Relaxed structures from a DFT study of these cases:
- Ir in place of one Si atom in the top plane of the Si-terminated CoSi2(111) surface
- Ir in place of one Si atom 1.5 Å below the Si-terminated CoSi2(111) surface
- Ir in place of one Si atom 4.5 Å below the Si-terminated CoSi2(111) surface
- Ir in place of one Si atom 6.1 Å below the Si-terminated CoSi2(111) surface

They can include metastable forms, forms that only their symmetry keeps from distorting, and reference structures, such as a clean host or a free molecule. Many lattices were held, and may come from another functional. Learned potentials proposed many of the starting structures, and made any amorphous part.

A slab (16 Co, 1 Ir and 31 Si atoms), relaxed in rev-vdW-DF2 with the first 12 atoms held:
48
Lattice="7.5604 0 0 -3.7802 6.5475 0 0 0 24.3" pbc="T T F"
Si 0 2.183 5.5
Si 3.78 2.183 5.5
Si -1.89 5.456 5.5
Si 1.89 5.456 5.5
Co 1.89 1.091 6.272
Co 5.67 1.091 6.272
Co 0 4.365 6.272
Co 3.78 4.365 6.272
Si 0 0 7.043
Si 3.78 0 7.043
Si -1.89 3.274 7.043
Si 1.89 3.274 7.043
Si 1.886 1.093 8.56
Si 5.674 1.093 8.56
Si 0 4.361 8.56
Si 3.78 4.365 8.55
Co 3.78 0 9.358
Co 1.904 3.282 9.377
Co 5.657 3.282 9.378
Co 3.78 6.532 9.377
Si 0 2.183 10.103
Si 3.78 2.188 10.166
Si -1.894 5.454 10.166
Si 1.894 5.454 10.166
Si 3.78 0.001 11.59
Si 1.921 3.292 11.671
Si 5.639 3.292 11.671
Si 3.78 6.512 11.671
Co 0 2.183 12.397
Co 3.78 2.183 12.538
Co -1.891 5.457 12.537
Co 1.89 5.457 12.537
Si 1.788 1.151 13.152
Si 5.771 1.151 13.152
Si 0 4.248 13.152
Si 3.78 4.366 13.364
Ir 3.779 0 14.103
Si -0.001 2.183 14.759
Si 3.779 2.321 14.929
Si -2.01 5.388 14.928
Si 2.009 5.388 14.928
Co 1.862 1.108 15.472
Co 5.696 1.108 15.471
Co -0.001 4.335 15.472
Co 3.779 4.366 15.954
Si -0.001 0.104 16.293
Si -1.802 3.223 16.292
Si 1.8 3.223 16.293

A slab (16 Co, 1 Ir and 31 Si atoms), relaxed in rev-vdW-DF2 with the first 12 atoms held:
48
Lattice="7.5604 0 0 -3.7802 6.5475 0 0 0 24.3" pbc="T T F"
Si 0 2.183 5.5
Si 3.78 2.183 5.5
Si -1.89 5.456 5.5
Si 1.89 5.456 5.5
Co 1.89 1.091 6.272
Co 5.67 1.091 6.272
Co 0 4.365 6.272
Co 3.78 4.365 6.272
Si 0 0 7.043
Si 3.78 0 7.043
Si -1.89 3.274 7.043
Si 1.89 3.274 7.043
Si 1.89 1.092 8.562
Si 5.67 1.091 8.555
Si 0.001 4.364 8.562
Si 3.779 4.364 8.562
Co -1.89 3.276 9.362
Co 1.89 3.274 9.377
Co -3.778 6.546 9.362
Co -0.002 6.546 9.362
Si -0.004 2.18 10.132
Si 3.784 2.18 10.132
Si 1.89 5.461 10.132
Si -1.89 5.456 10.162
Si 3.785 0.003 11.66
Si 7.555 0.003 11.66
Si 1.89 3.274 11.683
Si 5.67 3.268 11.66
Co -0.004 2.181 12.465
Co 3.784 2.181 12.465
Co -1.89 5.457 12.464
Co 1.89 5.461 12.465
Si 1.89 1.102 13.238
Si 5.67 1.092 13.233
Si 0.009 4.36 13.238
Si 3.771 4.36 13.238
Si 0.019 2.194 14.777
Si 3.76 2.194 14.777
Si 1.89 5.434 14.777
Ir -1.891 5.457 14.829
Co 5.67 1.092 15.537
Co 1.889 1.137 15.552
Co 0.038 4.343 15.552
Co 3.741 4.343 15.552
Si 3.792 0.008 16.21
Si 7.547 0.008 16.211
Si 1.889 3.275 16.233
Si 5.67 3.26 16.21

A slab (16 Co, 1 Ir and 31 Si atoms), relaxed in rev-vdW-DF2 with the first 12 atoms held:
48
Lattice="7.5604 0 0 -3.7802 6.5475 0 0 0 24.3" pbc="T T F"
Si 0 2.183 5.5
Si 3.78 2.183 5.5
Si -1.89 5.456 5.5
Si 1.89 5.456 5.5
Co 1.89 1.091 6.272
Co 5.67 1.091 6.272
Co 0 4.365 6.272
Co 3.78 4.365 6.272
Si 0 0 7.043
Si 3.78 0 7.043
Si -1.89 3.274 7.043
Si 1.89 3.274 7.043
Si 1.895 1.094 8.548
Si 5.665 1.094 8.548
Si 3.78 4.359 8.548
Si 0 4.365 8.556
Co 0 0 9.337
Co 3.78 0.006 9.399
Co 1.896 3.27 9.399
Co 5.665 3.27 9.399
Si 0 2.182 10.142
Si 3.78 2.182 10.142
Si -1.89 5.456 10.143
Si 1.89 5.456 10.142
Si -1.872 3.284 11.714
Si 1.872 3.284 11.714
Ir -3.78 6.547 11.699
Si 0 6.526 11.714
Co 0 2.204 12.498
Co 3.78 2.182 12.452
Co -1.871 5.445 12.498
Co 1.871 5.445 12.498
Si 1.901 1.097 13.278
Si 5.659 1.097 13.278
Si 0 4.364 13.28
Si 3.78 4.352 13.278
Si 0 2.205 14.824
Si 3.78 2.182 14.799
Si -1.87 5.444 14.824
Si 1.87 5.444 14.824
Co 1.89 1.091 15.561
Co 5.671 1.091 15.561
Co 0 4.365 15.602
Co 3.78 4.365 15.561
Si 0 0 16.271
Si 3.78 0.013 16.265
Si 1.902 3.267 16.264
Si 5.659 3.267 16.265

A slab (16 Co, 1 Ir and 31 Si atoms), relaxed in rev-vdW-DF2 with the first 12 atoms held:
48
Lattice="7.5604 0 0 -3.7802 6.5475 0 0 0 24.3" pbc="T T F"
Si 0 2.183 5.5
Si 3.78 2.183 5.5
Si -1.89 5.456 5.5
Si 1.89 5.456 5.5
Co 1.89 1.091 6.272
Co 5.67 1.091 6.272
Co 0 4.365 6.272
Co 3.78 4.365 6.272
Si 0 0 7.043
Si 3.78 0 7.043
Si -1.89 3.274 7.043
Si 1.89 3.274 7.043
Si 1.89 1.091 8.575
Si 5.67 1.106 8.561
Si -0.013 4.358 8.561
Si 3.792 4.358 8.562
Co 0.015 0.009 9.358
Co 3.764 0.009 9.358
Co -1.89 3.274 9.392
Co 1.89 3.256 9.358
Si 0.016 2.173 10.14
Si 3.764 2.173 10.14
Si -1.89 5.475 10.14
Ir 1.89 5.456 10.161
Si 0.001 0 11.715
Si 3.78 0 11.715
Si -1.89 3.273 11.706
Si 1.89 3.272 11.715
Co -0.011 2.188 12.454
Co 3.791 2.188 12.454
Co -1.89 5.443 12.454
Co 1.89 5.456 12.522
Si 1.89 1.091 13.273
Si 5.67 1.097 13.313
Si -0.006 4.361 13.313
Si 3.786 4.361 13.313
Si -0.006 2.185 14.803
Si 3.786 2.185 14.803
Si -1.89 5.449 14.803
Si 1.89 5.455 14.815
Co 1.891 1.09 15.547
Co 5.671 1.094 15.605
Co -0.003 4.362 15.605
Co 3.783 4.363 15.605
Si 0.012 0.006 16.278
Si 3.77 0.006 16.278
Si -1.89 3.273 16.306
Si 1.891 3.26 16.278
